Relaxed structures from a DFT study of the gas-phase ligand exchange WBr5 + BH3 → WHBr4 + BH2Br

They can include metastable forms and fragments. Learned potentials proposed many of the starting structures.

A free molecule (5 Br and 1 W atoms, doublet), relaxed in ωB97X-D3(BJ):
6
pbc="F F F"
W 0.024 0.043 -0.019
Br -1.349 -1.253 -1.48
Br 1.873 -1.443 -0.575
Br 1.096 1.962 -0.858
Br -1.982 1.247 0.661
Br 0.338 -0.557 2.271

A free molecule (4 Br, 1 H and 1 W atoms, doublet), relaxed in ωB97X-D3(BJ):
6
pbc="F F F"
W -0.053 -0.035 0.029
Br -1.048 1.4 -1.64
Br -0.871 -2.105 -0.778
Br -1.174 0.845 1.921
Br 1.915 -0.861 1.159
H 1.232 0.757 -0.692

An intermediate (1 B, 5 Br, 3 H and 1 W atoms, doublet), relaxed in ωB97X-D3(BJ):
10
pbc="F F F"
W -0.112 -1.045 -0.107
Br -0.583 -2.683 -1.739
Br 2.304 -0.953 -0.376
Br -0.297 0.859 -1.806
Br -2.393 -0.552 0.584
Br 0.238 -2.054 2.036
B 0.154 1.611 0.069
H 1.264 2.042 0.051
H 0.214 0.555 0.821
H -0.788 2.221 0.469

The reactants' complex (1 B, 5 Br, 3 H and 1 W atoms, doublet), relaxed in ωB97X-D3(BJ):
10
pbc="F F F"
W -1.232 -0.809 0.416
Br -2.424 -2.908 0.188
Br -0.122 1.398 0.721
Br 0.753 -1.886 1.066
Br -1.724 -0.226 -1.818
Br -2.752 -0.116 2.108
B 1.768 1.153 -0.598
H 1.317 0.445 -1.461
H 2.468 0.636 0.234
H 1.948 2.313 -0.856
